Relaxed structures: GaAs/In0.25Ga0.75As0.625P0.375 on GaAs(001)

Each layer is strained to the substrate's lattice, and an alloy is one quasirandom cell.

A superlattice of the two layers (As39Ga41In7P9), relaxed in r2SCAN:
96
Lattice="7.9917 0 0 0 7.9917 0 0 0 34.0773" pbc="T T T"
Ga 0.042 0.006 0.722
Ga 3.955 0.007 0.718
Ga 3.969 3.99 0.732
Ga 0.03 3.99 0.777
As 5.993 0.004 2.093
As 5.985 3.992 2.126
As 2 0.005 2.177
As 2.01 3.991 2.19
Ga 5.991 1.991 3.534
Ga 5.991 6.001 3.527
Ga 2.002 1.996 3.585
Ga 2.001 5.996 3.575
As 4.008 1.994 4.969
As 7.98 1.996 4.964
As 4.008 5.997 4.963
As 7.981 5.996 4.958
Ga 4.002 3.997 6.372
Ga 7.985 3.997 6.371
Ga 4.001 7.99 6.374
Ga 7.986 7.99 6.372
As 1.999 -0.001 7.774
As 1.998 3.997 7.778
As 5.993 3.997 7.787
As 5.992 7.991 7.783
Ga 2 1.995 9.187
Ga 5.991 1.995 9.188
Ga 1.999 5.997 9.189
Ga 5.991 5.997 9.19
As 3.997 1.996 10.602
As 7.988 1.987 10.59
As 3.997 5.996 10.604
As 7.988 6.005 10.591
Ga 4.001 0 12.019
Ga 7.983 0 12.019
Ga 3.998 3.996 12.011
Ga 7.986 3.996 11.971
As 1.997 0 13.416
As 1.974 3.996 13.381
As 6.014 3.996 13.402
As 5.991 -0.001 13.451
Ga 1.979 2.013 14.801
Ga 6.009 2.022 14.843
Ga 1.98 5.979 14.802
Ga 6.009 5.97 14.844
As 3.971 2.093 16.186
As 3.972 5.899 16.191
As 0.022 1.997 16.259
As 0.023 5.995 16.262
Ga 0.01 0.002 17.685
In 3.977 0.002 17.692
Ga 0.029 3.994 17.673
Ga 3.946 3.994 17.702
P 6.001 3.991 18.903
P 6.094 0.005 19.025
P 1.963 3.992 19.1
As 1.898 0.004 19.249
In 6.035 2.037 20.486
Ga 1.952 5.899 20.545
In 6.034 5.956 20.469
Ga 1.952 2.094 20.562
As 3.925 2.112 21.979
As 3.925 5.879 21.955
As 0.065 2.024 22.107
As 0.065 5.969 22.081
In 3.974 7.981 23.446
Ga 4.021 4.008 23.498
Ga 7.962 4.009 23.511
Ga 0.034 7.98 23.481
As 1.985 4.014 24.881
P 6.005 4.014 24.851
As 1.919 7.971 25.003
As 6.082 7.975 24.956
Ga 6.032 2.082 26.242
Ga 1.967 2.037 26.288
Ga 6.026 5.908 26.315
Ga 1.971 5.948 26.363
As 4 2.106 27.602
P 3.998 5.883 27.6
As 0.003 2.033 27.718
P 0.004 5.955 27.709
In 4.01 7.949 29.036
Ga 7.984 7.939 29.039
Ga 0.021 4.046 29.12
Ga 3.964 4.044 29.076
P 5.979 4.019 30.334
P 6.099 7.975 30.407
P 2.001 4.017 30.498
As 1.909 7.979 30.564
In 6.014 2.022 31.859
Ga 1.983 2.064 31.895
Ga 1.985 5.935 31.926
In 6.013 5.975 31.904
As 0.087 2.028 33.419
As 3.914 2.005 33.382
As 0.092 5.966 33.445
As 3.91 5.988 33.41
